Relaxed structures from a DFT study of the etch step *Al + *OH + HF(g) → *Al-F + H2O(g) (HF turning OH into H2O) on AlN(10-10), with one OH on each top Al and one H on each top N

They can include metastable forms, forms that only their symmetry keeps from distorting, and reference structures, such as a clean host or a free molecule. Many lattices were held, and may come from another functional. Learned potentials proposed many of the starting structures, and made any amorphous part.

A slab (48 Al, 1 F, 25 H, 48 N and 12 O atoms), relaxed in r2SCAN+rVV10 with the first 66 atoms held:
134
Lattice="10.556 0 0 -4.6852 8.7729 0 0 0 27.5" pbc="T T F"
H 3.759 1.331 6
H 6.495 2.793 6.001
H -1.322 4.256 6
H 1.415 5.717 6.001
H 4.154 7.18 6
H -3.665 8.642 6.001
O 1.744 0.235 6.521
O 4.482 1.697 6.521
O 7.219 3.159 6.521
O -0.599 4.622 6.521
O 2.139 6.083 6.521
O 4.877 7.546 6.521
H 8.129 1.276 7.295
H 0.311 2.738 7.295
H 3.049 4.2 7.295
H 5.787 5.662 7.295
H -2.032 7.125 7.295
H 0.706 8.587 7.295
Al 1.382 0.71 8.15
N 8.305 0.917 8.241
Al 4.12 2.172 8.15
N 0.487 2.38 8.241
Al 6.857 3.634 8.15
N 3.225 3.842 8.241
Al -0.961 5.096 8.15
N 5.963 5.304 8.241
Al 1.777 6.558 8.15
N -1.856 6.766 8.241
Al 4.515 8.021 8.15
N 0.882 8.228 8.241
Al 6.636 0.75 9.088
N 3.014 0.944 9.072
Al -1.182 2.212 9.088
N 5.751 2.406 9.072
Al 1.556 3.675 9.088
N 8.489 3.868 9.072
Al 4.293 5.137 9.088
N 0.671 5.33 9.072
Al -3.525 6.599 9.088
N 3.409 6.792 9.072
Al -0.787 8.061 9.088
N -4.409 8.254 9.072
Al 0 -0.001 10.861
N 6.924 0.212 10.868
Al 2.738 1.462 10.861
N -0.894 1.675 10.868
Al 5.475 2.924 10.861
N 1.844 3.137 10.868
Al -2.343 4.386 10.861
N 4.582 4.599 10.868
Al 0.395 5.848 10.861
N -3.237 6.061 10.868
Al 3.133 7.31 10.861
N -0.499 7.523 10.868
Al 5.278 0.001 11.768
N 1.645 0.212 11.762
Al 8.015 1.463 11.768
N 4.383 1.675 11.762
Al 0.197 2.925 11.768
N 7.121 3.137 11.762
Al 2.935 4.387 11.768
N -0.697 4.599 11.762
Al 5.673 5.849 11.768
N 2.041 6.061 11.762
Al -2.145 7.311 11.768
N 4.778 7.523 11.762
Al 1.371 0.728 13.55
Al 6.844 3.659 13.549
Al -0.974 5.122 13.548
Al 1.76 6.583 13.548
N 8.282 0.942 13.565
Al 4.108 2.19 13.551
N 0.477 2.402 13.552
N 3.214 3.866 13.554
N 5.953 5.336 13.557
N -1.864 6.793 13.556
Al 4.499 8.045 13.55
N 0.865 8.252 13.56
Al -1.171 2.198 14.442
N 5.755 2.405 14.444
Al 1.57 3.65 14.45
N -2.064 3.873 14.448
Al 4.302 5.126 14.444
N 0.678 5.321 14.444
N 6.146 8.255 14.443
Al 6.63 0.723 14.478
N 3.017 0.937 14.452
Al -3.505 6.586 14.469
N 3.401 6.801 14.453
Al -0.774 8.031 14.476
Al -0.001 0.006 16.221
Al 2.731 1.471 16.227
N -0.887 1.669 16.223
Al 5.468 2.961 16.211
N 1.842 3.127 16.241
Al -2.354 4.449 16.22
N 4.576 4.607 16.219
Al 0.385 5.862 16.215
Al 3.102 7.345 16.23
N 6.877 0.216 16.292
N -3.227 6.098 16.255
N -0.486 7.499 16.253
N 1.648 0.192 17.09
Al 8.026 1.475 17.091
N 4.403 1.697 17.073
Al 0.205 2.898 17.143
N 7.142 3.136 17.054
Al 2.953 4.355 17.141
N -0.674 4.565 17.064
Al 5.682 5.828 17.144
N 2.054 6.028 17.075
N 4.78 7.502 17.068
Al -2.084 7.324 17.317
Al 0.497 8.757 17.304
H 1.457 0.586 18.02
H 4.145 2.069 17.997
H 6.936 3.473 18.003
H -0.906 4.887 18.011
H 4.624 7.82 18.029
H 1.917 6.3 18.051
F -0.811 8.381 18.587
O 8.308 1.006 18.773
O 0.343 2.341 18.795
O 3.135 3.836 18.793
O 5.743 5.22 18.778
O -2.294 6.354 18.796
O 1.543 8.516 18.909
H 7.13 0.241 19.076
H 9.083 1.372 19.228
H 3.905 4.225 19.234
H 6.548 5.55 19.21
H 1.058 2.726 19.316
H -1.864 6.755 19.556
H 0.971 8.529 19.684

A slab (48 Al, 1 F, 25 H, 48 N and 12 O atoms), relaxed in r2SCAN+rVV10 with the first 66 atoms held:
134
Lattice="10.556 0 0 -4.6852 8.7729 0 0 0 27.5" pbc="T T F"
H 3.759 1.331 6
H 6.495 2.793 6.001
H -1.322 4.256 6
H 1.415 5.717 6.001
H 4.154 7.18 6
H -3.665 8.642 6.001
O 1.744 0.235 6.521
O 4.482 1.697 6.521
O 7.219 3.159 6.521
O -0.599 4.622 6.521
O 2.139 6.083 6.521
O 4.877 7.546 6.521
H 8.129 1.276 7.295
H 0.311 2.738 7.295
H 3.049 4.2 7.295
H 5.787 5.662 7.295
H -2.032 7.125 7.295
H 0.706 8.587 7.295
Al 1.382 0.71 8.15
N 8.305 0.917 8.241
Al 4.12 2.172 8.15
N 0.487 2.38 8.241
Al 6.857 3.634 8.15
N 3.225 3.842 8.241
Al -0.961 5.096 8.15
N 5.963 5.304 8.241
Al 1.777 6.558 8.15
N -1.856 6.766 8.241
Al 4.515 8.021 8.15
N 0.882 8.228 8.241
Al 6.636 0.75 9.088
N 3.014 0.944 9.072
Al -1.182 2.212 9.088
N 5.751 2.406 9.072
Al 1.556 3.675 9.088
N 8.489 3.868 9.072
Al 4.293 5.137 9.088
N 0.671 5.33 9.072
Al -3.525 6.599 9.088
N 3.409 6.792 9.072
Al -0.787 8.061 9.088
N -4.409 8.254 9.072
Al 0 -0.001 10.861
N 6.924 0.212 10.868
Al 2.738 1.462 10.861
N -0.894 1.675 10.868
Al 5.475 2.924 10.861
N 1.844 3.137 10.868
Al -2.343 4.386 10.861
N 4.582 4.599 10.868
Al 0.395 5.848 10.861
N -3.237 6.061 10.868
Al 3.133 7.31 10.861
N -0.499 7.523 10.868
Al 5.278 0.001 11.768
N 1.645 0.212 11.762
Al 8.015 1.463 11.768
N 4.383 1.675 11.762
Al 0.197 2.925 11.768
N 7.121 3.137 11.762
Al 2.935 4.387 11.768
N -0.697 4.599 11.762
Al 5.673 5.849 11.768
N 2.041 6.061 11.762
Al -2.145 7.311 11.768
N 4.778 7.523 11.762
Al 4.502 8.043 13.549
Al 1.369 0.732 13.551
N 8.295 0.944 13.553
Al 4.104 2.192 13.552
N 0.477 2.406 13.556
Al 6.844 3.657 13.55
N 3.21 3.866 13.556
Al -0.974 5.118 13.552
N 5.95 5.329 13.553
Al 1.762 6.58 13.551
N -1.865 6.794 13.559
N 0.867 8.253 13.56
Al 6.649 0.734 14.446
N 5.752 2.405 14.447
N -2.064 3.865 14.447
N 3.41 6.79 14.446
N -4.409 8.255 14.449
N 3.015 0.941 14.454
Al -1.169 2.193 14.454
Al 1.566 3.656 14.459
Al 4.304 5.117 14.452
N 0.671 5.332 14.456
Al 7.04 6.58 14.451
Al -0.777 8.04 14.467
Al -0.007 0.02 16.231
N 6.935 0.214 16.227
Al 2.724 1.482 16.234
N -0.892 1.676 16.241
Al 5.462 2.948 16.226
N 1.84 3.139 16.245
Al -2.354 4.406 16.226
N 4.578 4.6 16.235
Al 0.384 5.865 16.239
N 7.317 6.057 16.228
Al 3.129 7.329 16.222
N -0.497 7.524 16.271
N 1.661 0.186 17.078
Al 8.029 1.446 17.149
N 4.397 1.651 17.071
N 7.135 3.11 17.069
N -0.687 4.575 17.082
N 2.057 6.042 17.078
N 4.796 7.495 17.071
Al 0.62 8.77 17.137
Al 0.206 2.903 17.171
Al 2.947 4.364 17.162
Al 5.685 5.82 17.159
Al -2.155 7.279 17.174
H 1.476 0.53 18.03
H 4.193 1.98 18.025
H 6.93 3.46 18.015
H -0.889 4.917 18.032
H 1.884 6.358 18.039
H 4.602 7.831 18.022
O 8.189 0.858 18.78
O 0.368 2.316 18.792
O 3.13 3.804 18.787
O 5.869 5.236 18.78
O -2.057 6.647 18.783
O 0.983 8.367 18.814
H 1.82 8.75 19.142
H 8.886 1.244 19.326
H 1.079 2.67 19.339
H 3.843 4.176 19.32
H 6.612 5.627 19.261
H -1.769 7.258 19.476
H -0.167 8.703 19.625
F 3.619 0.151 19.992

A slab (48 Al, 1 F, 25 H, 48 N and 12 O atoms), relaxed in r2SCAN+rVV10 with the first 66 atoms held:
134
Lattice="10.556 0 0 -4.6852 8.7729 0 0 0 27.5" pbc="T T F"
H 3.759 1.331 6
H 6.495 2.793 6.001
H -1.322 4.256 6
H 1.415 5.717 6.001
H 4.154 7.18 6
H -3.665 8.642 6.001
O 1.744 0.235 6.521
O 4.482 1.697 6.521
O 7.219 3.159 6.521
O -0.599 4.622 6.521
O 2.139 6.083 6.521
O 4.877 7.546 6.521
H 8.129 1.276 7.295
H 0.311 2.738 7.295
H 3.049 4.2 7.295
H 5.787 5.662 7.295
H -2.032 7.125 7.295
H 0.706 8.587 7.295
Al 1.382 0.71 8.15
N 8.305 0.917 8.241
Al 4.12 2.172 8.15
N 0.487 2.38 8.241
Al 6.857 3.634 8.15
N 3.225 3.842 8.241
Al -0.961 5.096 8.15
N 5.963 5.304 8.241
Al 1.777 6.558 8.15
N -1.856 6.766 8.241
Al 4.515 8.021 8.15
N 0.882 8.228 8.241
Al 6.636 0.75 9.088
N 3.014 0.944 9.072
Al -1.182 2.212 9.088
N 5.751 2.406 9.072
Al 1.556 3.675 9.088
N 8.489 3.868 9.072
Al 4.293 5.137 9.088
N 0.671 5.33 9.072
Al -3.525 6.599 9.088
N 3.409 6.792 9.072
Al -0.787 8.061 9.088
N -4.409 8.254 9.072
Al 0 -0.001 10.861
N 6.924 0.212 10.868
Al 2.738 1.462 10.861
N -0.894 1.675 10.868
Al 5.475 2.924 10.861
N 1.844 3.137 10.868
Al -2.343 4.386 10.861
N 4.582 4.599 10.868
Al 0.395 5.848 10.861
N -3.237 6.061 10.868
Al 3.133 7.31 10.861
N -0.499 7.523 10.868
Al 5.278 0.001 11.768
N 1.645 0.212 11.762
Al 8.015 1.463 11.768
N 4.383 1.675 11.762
Al 0.197 2.925 11.768
N 7.121 3.137 11.762
Al 2.935 4.387 11.768
N -0.697 4.599 11.762
Al 5.673 5.849 11.768
N 2.041 6.061 11.762
Al -2.145 7.311 11.768
N 4.778 7.523 11.762
Al 1.369 0.732 13.549
Al 1.761 6.58 13.549
N 8.296 0.944 13.557
Al 4.106 2.193 13.551
N 0.472 2.405 13.557
Al 6.844 3.657 13.551
N 3.211 3.865 13.553
Al -0.976 5.117 13.553
N 5.952 5.331 13.559
N -1.87 6.79 13.559
Al 4.503 8.042 13.55
N 0.871 8.255 13.554
N 3.014 0.944 14.449
N 5.755 2.405 14.449
Al 4.301 5.117 14.447
N 0.672 5.327 14.447
N 3.407 6.79 14.443
N -4.404 8.254 14.448
Al 6.649 0.733 14.453
Al -1.172 2.195 14.462
Al 1.565 3.654 14.454
N 8.487 3.868 14.457
Al -3.512 6.578 14.466
Al -0.775 8.043 14.453
Al -0.004 0.028 16.223
N 6.925 0.22 16.238
Al 2.727 1.478 16.23
Al 5.466 2.938 16.228
N 1.843 3.134 16.238
Al 8.203 4.402 16.241
N 4.578 4.59 16.229
Al 0.38 5.868 16.226
Al 3.112 7.336 16.218
N -0.495 7.526 16.231
N -0.891 1.68 16.254
N 7.314 6.055 16.268
N 4.784 7.511 17.032
N 1.661 0.183 17.08
N 4.398 1.647 17.072
N 7.128 3.113 17.091
Al 2.944 4.365 17.149
N -0.685 4.573 17.078
Al 5.658 5.834 17.135
N 2.053 6.034 17.07
Al 8.031 1.436 17.181
Al 0.215 2.913 17.171
Al -2.121 7.289 17.178
Al 0.604 8.75 17.158
H 1.479 0.524 18.033
H 4.218 1.998 18.021
H -0.883 4.955 18.015
H 1.861 6.384 18.018
H 4.672 7.766 18.022
H 6.98 3.413 18.061
O 0.668 2.481 18.79
O 3.346 3.894 18.776
O -1.816 6.722 18.774
O 0.811 8.187 18.786
O 8.17 1.106 18.866
O 5.683 5.459 18.855
H 4.956 4.871 19.139
H 8.706 0.457 19.332
H 2.631 3.522 19.308
H -1.109 7.15 19.273
H 1.461 8.648 19.33
H -0.002 2.273 19.447
H 5.488 6.714 19.567
F 5.25 7.649 19.858

A slab (48 Al, 1 F, 23 H, 48 N and 11 O atoms), relaxed in r2SCAN+rVV10 with the first 66 atoms held:
131
Lattice="10.556 0 0 -4.6852 8.7729 0 0 0 27.5" pbc="T T F"
H 3.759 1.331 6
H 6.495 2.793 6.001
H -1.322 4.256 6
H 1.415 5.717 6.001
H 4.154 7.18 6
H -3.665 8.642 6.001
O 1.744 0.235 6.521
O 4.482 1.697 6.521
O 7.219 3.159 6.521
O -0.599 4.622 6.521
O 2.139 6.083 6.521
O 4.877 7.546 6.521
H 8.129 1.276 7.295
H 0.311 2.738 7.295
H 3.049 4.2 7.295
H 5.787 5.662 7.295
H -2.032 7.125 7.295
H 0.706 8.587 7.295
Al 1.382 0.71 8.15
N 8.305 0.917 8.241
Al 4.12 2.172 8.15
N 0.487 2.38 8.241
Al 6.857 3.634 8.15
N 3.225 3.842 8.241
Al -0.961 5.096 8.15
N 5.963 5.304 8.241
Al 1.777 6.558 8.15
N -1.856 6.766 8.241
Al 4.515 8.021 8.15
N 0.882 8.228 8.241
Al 6.636 0.75 9.088
N 3.014 0.944 9.072
Al -1.182 2.212 9.088
N 5.751 2.406 9.072
Al 1.556 3.675 9.088
N 8.489 3.868 9.072
Al 4.293 5.137 9.088
N 0.671 5.33 9.072
Al -3.525 6.599 9.088
N 3.409 6.792 9.072
Al -0.787 8.061 9.088
N -4.409 8.254 9.072
Al 0 -0.001 10.861
N 6.924 0.212 10.868
Al 2.738 1.462 10.861
N -0.894 1.675 10.868
Al 5.475 2.924 10.861
N 1.844 3.137 10.868
Al -2.343 4.386 10.861
N 4.582 4.599 10.868
Al 0.395 5.848 10.861
N -3.237 6.061 10.868
Al 3.133 7.31 10.861
N -0.499 7.523 10.868
Al 5.278 0.001 11.768
N 1.645 0.212 11.762
Al 8.015 1.463 11.768
N 4.383 1.675 11.762
Al 0.197 2.925 11.768
N 7.121 3.137 11.762
Al 2.935 4.387 11.768
N -0.697 4.599 11.762
Al 5.673 5.849 11.768
N 2.041 6.061 11.762
Al -2.145 7.311 11.768
N 4.778 7.523 11.762
Al 1.367 0.733 13.549
N 8.291 0.943 13.559
Al 4.108 2.194 13.552
N 0.476 2.407 13.552
Al 6.843 3.654 13.553
N 3.215 3.868 13.555
Al -0.975 5.119 13.55
N 5.948 5.327 13.556
Al 1.764 6.581 13.552
N -1.87 6.791 13.554
Al 4.501 8.043 13.552
N 0.873 8.256 13.559
N 3.014 0.943 14.447
N 0.671 5.329 14.449
Al -0.777 8.043 14.447
N -4.407 8.252 14.449
Al 6.649 0.729 14.472
Al -1.17 2.197 14.45
N 5.754 2.403 14.455
Al 1.568 3.656 14.45
N -2.067 3.87 14.452
Al 4.304 5.117 14.458
Al 7.039 6.577 14.452
N 3.41 6.793 14.452
Al 10.539 0.026 16.225
Al 2.728 1.485 16.226
N -0.886 1.686 16.227
Al 5.466 2.938 16.236
N 1.848 3.14 16.233
Al 8.2 4.4 16.233
N 4.583 4.596 16.244
Al 0.388 5.872 16.228
N 7.313 6.056 16.243
Al 3.125 7.33 16.235
N -0.508 7.52 16.227
N 6.926 0.212 16.269
N 1.658 0.188 17.073
N 4.395 1.642 17.079
N 7.137 3.106 17.083
N -0.685 4.581 17.082
N 2.057 6.035 17.075
Al -2.143 7.299 17.119
N 4.796 7.5 17.076
Al 8.046 1.44 17.185
Al 0.215 2.904 17.152
Al 2.944 4.365 17.162
Al 5.674 5.829 17.166
Al 0.597 8.741 17.178
H 1.46 0.54 18.02
H 4.197 1.995 18.024
H 6.939 3.445 18.033
H -0.846 4.885 18.048
H 1.864 6.401 18.019
H 4.587 7.874 18.014
F -1.926 6.833 18.73
O 8.428 0.927 18.783
O 0.46 2.368 18.784
O 3.12 3.779 18.787
O 5.832 5.234 18.788
O 0.859 8.156 18.775
H 9.178 1.351 19.22
H 1.2 2.768 19.261
H 3.819 4.18 19.319
H 0.13 7.888 19.339
H 6.405 5.669 19.424

A slab (48 Al, 1 F, 23 H, 48 N and 11 O atoms), relaxed in r2SCAN+rVV10 with the first 66 atoms held:
131
Lattice="10.556 0 0 -4.6852 8.7729 0 0 0 27.5" pbc="T T F"
H 3.759 1.331 6
H 6.495 2.793 6.001
H -1.322 4.256 6
H 1.415 5.717 6.001
H 4.154 7.18 6
H -3.665 8.642 6.001
O 1.744 0.235 6.521
O 4.482 1.697 6.521
O 7.219 3.159 6.521
O -0.599 4.622 6.521
O 2.139 6.083 6.521
O 4.877 7.546 6.521
H 8.129 1.276 7.295
H 0.311 2.738 7.295
H 3.049 4.2 7.295
H 5.787 5.662 7.295
H -2.032 7.125 7.295
H 0.706 8.587 7.295
Al 1.382 0.71 8.15
N 8.305 0.917 8.241
Al 4.12 2.172 8.15
N 0.487 2.38 8.241
Al 6.857 3.634 8.15
N 3.225 3.842 8.241
Al -0.961 5.096 8.15
N 5.963 5.304 8.241
Al 1.777 6.558 8.15
N -1.856 6.766 8.241
Al 4.515 8.021 8.15
N 0.882 8.228 8.241
Al 6.636 0.75 9.088
N 3.014 0.944 9.072
Al -1.182 2.212 9.088
N 5.751 2.406 9.072
Al 1.556 3.675 9.088
N 8.489 3.868 9.072
Al 4.293 5.137 9.088
N 0.671 5.33 9.072
Al -3.525 6.599 9.088
N 3.409 6.792 9.072
Al -0.787 8.061 9.088
N -4.409 8.254 9.072
Al 0 -0.001 10.861
N 6.924 0.212 10.868
Al 2.738 1.462 10.861
N -0.894 1.675 10.868
Al 5.475 2.924 10.861
N 1.844 3.137 10.868
Al -2.343 4.386 10.861
N 4.582 4.599 10.868
Al 0.395 5.848 10.861
N -3.237 6.061 10.868
Al 3.133 7.31 10.861
N -0.499 7.523 10.868
Al 5.278 0.001 11.768
N 1.645 0.212 11.762
Al 8.015 1.463 11.768
N 4.383 1.675 11.762
Al 0.197 2.925 11.768
N 7.121 3.137 11.762
Al 2.935 4.387 11.768
N -0.697 4.599 11.762
Al 5.673 5.849 11.768
N 2.041 6.061 11.762
Al -2.145 7.311 11.768
N 4.778 7.523 11.762
Al 1.37 0.732 13.551
N 8.294 0.944 13.553
Al 4.106 2.193 13.552
N 0.477 2.406 13.555
Al 6.844 3.656 13.551
N 3.211 3.867 13.556
Al -0.974 5.119 13.551
N 5.949 5.328 13.554
Al 1.764 6.58 13.552
N -1.867 6.793 13.558
Al 4.5 8.043 13.55
N 0.869 8.253 13.559
N 5.752 2.406 14.449
Al 7.039 6.579 14.448
N 3.411 6.79 14.447
N -4.408 8.255 14.449
Al 6.649 0.733 14.453
N 3.015 0.941 14.454
Al -1.17 2.194 14.453
Al 1.566 3.656 14.456
N -2.065 3.868 14.451
Al 4.303 5.116 14.455
N 0.67 5.33 14.454
Al -0.774 8.041 14.464
Al -0.012 0.022 16.227
N 6.932 0.217 16.231
Al 2.73 1.483 16.234
N -0.89 1.679 16.237
Al 5.464 2.94 16.229
N 1.843 3.137 16.242
Al 8.2 4.406 16.229
N 4.579 4.596 16.24
Al 0.39 5.868 16.236
N 7.312 6.058 16.231
Al 3.122 7.332 16.226
N -0.5 7.521 16.263
N 1.659 0.185 17.08
N 4.4 1.644 17.078
N 7.135 3.11 17.074
N -0.687 4.58 17.086
N 2.059 6.035 17.074
Al -2.149 7.29 17.14
N 4.794 7.499 17.072
Al 8.03 1.44 17.158
Al 0.208 2.903 17.161
Al 2.943 4.365 17.166
Al 5.677 5.825 17.159
Al 0.62 8.752 17.177
H 1.459 0.533 18.027
H 4.202 1.992 18.025
H 6.935 3.45 18.023
H -0.855 4.893 18.048
H 1.858 6.403 18.016
H 4.589 7.848 18.018
F -2.035 6.745 18.726
O 8.261 0.889 18.786
O 0.399 2.337 18.789
O 3.121 3.78 18.788
O 5.839 5.24 18.785
O 0.938 8.204 18.778
H 8.983 1.292 19.286
H 1.109 2.731 19.31
H 3.817 4.18 19.324
H 1.666 8.62 19.257
H 6.479 5.655 19.37

A slab (48 Al, 1 F, 23 H, 48 N and 11 O atoms), relaxed in r2SCAN+rVV10 with the first 66 atoms held:
131
Lattice="10.556 0 0 -4.6852 8.7729 0 0 0 27.5" pbc="T T F"
H 3.759 1.331 6
H 6.495 2.793 6.001
H -1.322 4.256 6
H 1.415 5.717 6.001
H 4.154 7.18 6
H -3.665 8.642 6.001
O 1.744 0.235 6.521
O 4.482 1.697 6.521
O 7.219 3.159 6.521
O -0.599 4.622 6.521
O 2.139 6.083 6.521
O 4.877 7.546 6.521
H 8.129 1.276 7.295
H 0.311 2.738 7.295
H 3.049 4.2 7.295
H 5.787 5.662 7.295
H -2.032 7.125 7.295
H 0.706 8.587 7.295
Al 1.382 0.71 8.15
N 8.305 0.917 8.241
Al 4.12 2.172 8.15
N 0.487 2.38 8.241
Al 6.857 3.634 8.15
N 3.225 3.842 8.241
Al -0.961 5.096 8.15
N 5.963 5.304 8.241
Al 1.777 6.558 8.15
N -1.856 6.766 8.241
Al 4.515 8.021 8.15
N 0.882 8.228 8.241
Al 6.636 0.75 9.088
N 3.014 0.944 9.072
Al -1.182 2.212 9.088
N 5.751 2.406 9.072
Al 1.556 3.675 9.088
N 8.489 3.868 9.072
Al 4.293 5.137 9.088
N 0.671 5.33 9.072
Al -3.525 6.599 9.088
N 3.409 6.792 9.072
Al -0.787 8.061 9.088
N -4.409 8.254 9.072
Al 0 -0.001 10.861
N 6.924 0.212 10.868
Al 2.738 1.462 10.861
N -0.894 1.675 10.868
Al 5.475 2.924 10.861
N 1.844 3.137 10.868
Al -2.343 4.386 10.861
N 4.582 4.599 10.868
Al 0.395 5.848 10.861
N -3.237 6.061 10.868
Al 3.133 7.31 10.861
N -0.499 7.523 10.868
Al 5.278 0.001 11.768
N 1.645 0.212 11.762
Al 8.015 1.463 11.768
N 4.383 1.675 11.762
Al 0.197 2.925 11.768
N 7.121 3.137 11.762
Al 2.935 4.387 11.768
N -0.697 4.599 11.762
Al 5.673 5.849 11.768
N 2.041 6.061 11.762
Al -2.145 7.311 11.768
N 4.778 7.523 11.762
Al 1.367 0.732 13.55
N 8.291 0.942 13.559
Al 4.107 2.194 13.552
N 0.476 2.406 13.553
Al 6.843 3.655 13.551
N 3.214 3.868 13.555
Al -0.975 5.118 13.55
N 5.949 5.328 13.556
Al 1.763 6.581 13.552
N -1.869 6.79 13.553
Al 4.501 8.041 13.552
N 0.871 8.255 13.559
N 3.014 0.944 14.448
N -2.066 3.868 14.448
Al -0.78 8.041 14.449
N -4.408 8.252 14.447
Al 6.649 0.73 14.465
Al -1.17 2.195 14.452
N 5.753 2.403 14.454
Al 1.568 3.656 14.453
Al 4.304 5.118 14.457
N 0.673 5.329 14.45
Al 7.041 6.578 14.454
N 3.407 6.793 14.454
Al -0.012 0.021 16.226
Al 2.725 1.484 16.227
N -0.887 1.68 16.231
Al 5.467 2.945 16.233
N 1.847 3.141 16.237
Al 8.201 4.403 16.229
N 4.58 4.599 16.242
Al 0.381 5.867 16.228
N 7.316 6.058 16.239
Al 3.127 7.331 16.236
N -0.507 7.52 16.231
N 6.923 0.211 16.264
N 1.661 0.187 17.072
N 4.397 1.647 17.079
N 7.137 3.108 17.077
N -0.683 4.572 17.074
N 2.05 6.042 17.084
N 4.796 7.498 17.074
Al 0.588 8.752 17.141
Al 8.042 1.443 17.177
Al 0.212 2.902 17.159
Al 2.945 4.365 17.16
Al 5.681 5.827 17.165
Al -2.143 7.286 17.158
H 1.456 0.538 18.017
H 4.198 1.995 18.027
H 6.937 3.456 18.024
H -0.885 4.914 18.022
H 1.88 6.354 18.047
H 4.594 7.866 18.016
F 0.695 8.21 18.728
O 8.36 0.896 18.779
O 0.447 2.351 18.786
O 3.136 3.802 18.789
O 5.865 5.243 18.788
O -1.984 6.697 18.783
H 9.087 1.31 19.259
H 1.17 2.756 19.283
H 3.85 4.194 19.307
H 6.569 5.642 19.313
H -1.349 7.117 19.371
